Relaxed structures: Fm-3m Rh2P(110) on Cc Cu2SnS3(010)

2 cells of Rh2P(110) on 1 of Cu2SnS3(010), with [1-12] along [100]; the film is strained by −1.5% and −1.9% in the plane and +1.8% along its normal. The learned potential PET-MAD placed the film on the substrate, for up to three pairs of terminations. DFT then relaxed up to 6 Å on each side of the interface, with the rest of the substrate held and the rest of the film rigid, and the same atoms of each slab alone.

The interface (16 Cu, 12 P, 24 Rh, 24 S and 8 Sn atoms), relaxed in r2SCAN+rVV10:
84
Lattice="6.6126 0 0 2.2248 6.2501 0 0 0 46.08" pbc="T T F"
S 6.773 2.388 6.62
S 4.476 5.657 6.564
Sn 4.722 3.401 7.241
Cu 0.351 0.284 7.296
S 7.672 5.451 8.535
Cu 7.722 3.141 8.566
Cu 5.477 6.211 8.559
S 3.245 2.287 8.764
Sn 2.301 6.194 10.445
S 6.593 2.453 10.488
Cu 4.387 3.19 10.542
S 4.591 5.476 10.552
Cu 3.283 0.071 12.448
S 3.483 2.352 12.486
S 7.705 5.59 12.547
Sn 1.195 3.088 12.582
S 4.395 5.463 14.25
Cu 0.053 0.058 14.394
Cu 4.472 3.183 14.365
S 6.589 2.338 14.509
S 3.286 2.465 16.212
Sn 5.614 6.213 16.177
Cu 7.702 3.196 16.311
S 7.902 5.477 16.273
Cu 6.589 0.071 18.181
S 6.789 2.352 18.219
Sn 4.502 3.088 18.315
S 4.399 5.59 18.28
S 7.702 5.463 19.983
Cu 3.36 0.058 20.127
Cu 1.166 3.183 20.098
S 3.283 2.338 20.242
S 6.592 2.465 21.945
Sn 2.308 6.213 21.91
Cu 4.396 3.196 22.044
S 4.595 5.477 22.006
Cu 3.295 0.082 23.89
S 3.477 2.348 23.928
S 7.693 5.591 24.003
Sn 1.184 3.08 24.074
Cu 4.486 3.252 25.738
S 4.426 5.498 25.694
Cu 0.125 0.103 25.757
S 6.55 2.347 26.01
S 3.342 2.626 27.632
S 7.963 5.457 27.623
Sn 3.369 0.094 27.667
Cu 7.723 3.168 27.839
Rh 2.089 1.445 29.671
Rh 4.268 3.043 29.715
Rh 6.433 4.671 29.676
Rh 8.664 6.195 29.711
P 6.471 2.281 29.753
P 4.187 5.345 29.92
Rh 5.358 1.493 31.725
P 3.153 2.26 31.688
Rh 7.56 3.053 31.671
P 7.557 5.404 31.688
Rh 5.361 6.177 31.731
Rh 3.136 4.601 31.776
Rh 2.043 1.501 33.681
P 6.456 2.272 33.685
Rh 4.251 3.044 33.698
Rh 6.474 4.609 33.681
P 4.263 5.398 33.714
Rh 8.662 6.18 33.699
Rh 5.356 1.494 35.667
P 3.149 2.273 35.661
Rh 7.553 3.049 35.667
Rh 3.162 4.619 35.667
P 7.567 5.398 35.661
Rh 5.359 6.174 35.667
Rh 2.046 1.49 37.611
P 6.456 2.273 37.648
Rh 4.252 3.053 37.611
Rh 6.465 4.615 37.611
P 4.262 5.398 37.648
Rh 8.671 6.178 37.611
P 3.151 2.272 39.532
P 7.57 5.397 39.532
Rh 5.366 1.498 39.562
Rh 7.552 3.047 39.56
Rh 3.172 4.623 39.562
Rh 5.359 6.172 39.56

The strained slab of Fm-3m Rh2P(110) alone (12 P and 24 Rh atoms), relaxed in r2SCAN+rVV10:
36
Lattice="6.6126 0 0 2.2248 6.2501 0 0 0 23.04" pbc="T T F"
Rh 2.062 1.501 6.628
P 6.463 2.276 6.623
Rh 4.252 3.052 6.628
Rh 6.481 4.626 6.628
P 4.269 5.401 6.623
Rh 8.67 6.177 6.628
P 3.156 2.276 8.548
P 7.575 5.401 8.547
Rh 5.362 1.497 8.571
Rh 7.562 3.054 8.571
Rh 3.169 4.622 8.571
Rh 5.368 6.179 8.571
Rh 2.056 1.497 10.531
P 6.462 2.275 10.534
Rh 4.254 3.053 10.531
Rh 6.475 4.622 10.531
P 4.268 5.401 10.534
Rh 8.673 6.178 10.531
Rh 5.363 1.497 12.503
P 3.155 2.277 12.498
Rh 7.559 3.053 12.503
Rh 3.169 4.622 12.503
P 7.574 5.402 12.498
Rh 5.365 6.178 12.503
Rh 2.053 1.494 14.448
Rh 4.259 3.056 14.447
Rh 6.471 4.619 14.448
Rh 8.678 6.181 14.447
P 6.462 2.277 14.485
P 4.268 5.402 14.485
Rh 5.372 1.502 16.399
P 3.157 2.276 16.369
Rh 7.559 3.05 16.397
Rh 3.179 4.627 16.399
P 7.576 5.401 16.369
Rh 5.365 6.175 16.397

The interface (16 Cu, 12 P, 24 Rh, 24 S and 8 Sn atoms), relaxed in r2SCAN+rVV10:
84
Lattice="6.6126 0 0 2.2248 6.2501 0 0 0 50.4" pbc="T T F"
S 7.853 5.85 7.645
Cu 5.997 5.852 8.631
Sn 6.596 0.063 9.725
S 6.681 2.545 9.878
S 4.474 5.455 10.044
Cu 4.704 3.302 10.533
S 7.761 5.602 11.941
Cu 5.567 6.237 11.898
S 3.438 2.267 11.986
Sn 1.182 3.097 12.004
S 4.395 5.463 13.686
Cu 0.053 0.058 13.83
Cu 4.472 3.183 13.8
S 6.589 2.338 13.944
S 3.286 2.465 15.647
Sn 5.614 6.213 15.612
Cu 7.702 3.196 15.746
S 7.902 5.477 15.708
Cu 6.589 0.071 17.617
S 6.789 2.352 17.655
S 4.399 5.59 17.716
Sn 4.502 3.088 17.751
S 7.702 5.463 19.419
Cu 1.166 3.183 19.533
Cu 3.36 0.058 19.563
S 3.283 2.338 19.677
Sn 2.308 6.213 21.345
S 6.592 2.465 21.38
S 4.595 5.477 21.441
Cu 4.396 3.196 21.479
Cu 3.283 0.071 23.349
S 3.483 2.352 23.387
S 7.705 5.59 23.449
Sn 1.195 3.088 23.484
S 4.395 5.463 25.152
Cu 0.053 0.058 25.295
Cu 4.472 3.183 25.266
S 6.591 2.34 25.414
S 3.344 2.421 27.094
Sn 5.574 6.184 27.113
Cu 1.171 3.138 27.204
S 7.869 5.436 27.155
Cu 0.233 0.346 28.591
S 6.817 2.475 29.162
S 4.356 5.544 29.156
Sn 4.407 3.039 29.331
S 3.275 1.55 31.011
Cu 1.161 2.304 31.155
Rh 2.184 0.713 32.926
Rh 4.366 2.319 32.881
P 6.562 1.528 32.992
Rh 6.578 3.87 33.014
P 4.377 4.648 33.032
Rh 2.173 5.424 33.001
Rh 5.47 0.776 34.937
P 3.275 1.527 34.921
Rh 1.083 2.297 34.932
P 7.698 4.66 34.917
Rh 5.483 5.457 34.946
Rh 3.304 3.853 34.951
Rh 2.17 0.753 36.913
P 6.58 1.529 36.91
Rh 4.376 2.306 36.919
Rh 6.597 3.874 36.898
P 4.39 4.654 36.914
Rh 2.177 5.431 36.9
Rh 5.477 0.748 38.882
P 3.27 1.528 38.877
Rh 1.062 2.304 38.882
Rh 3.283 3.873 38.882
P 7.689 4.653 38.877
Rh 5.48 5.429 38.882
Rh 2.167 0.745 40.827
Rh 4.373 2.307 40.826
Rh 6.586 3.87 40.827
Rh 2.18 5.432 40.826
P 6.577 1.528 40.864
P 4.383 4.653 40.864
P 3.272 1.526 42.748
P 7.691 4.651 42.748
Rh 5.487 0.752 42.778
Rh 1.061 2.301 42.776
Rh 3.293 3.877 42.778
Rh 5.48 5.426 42.776
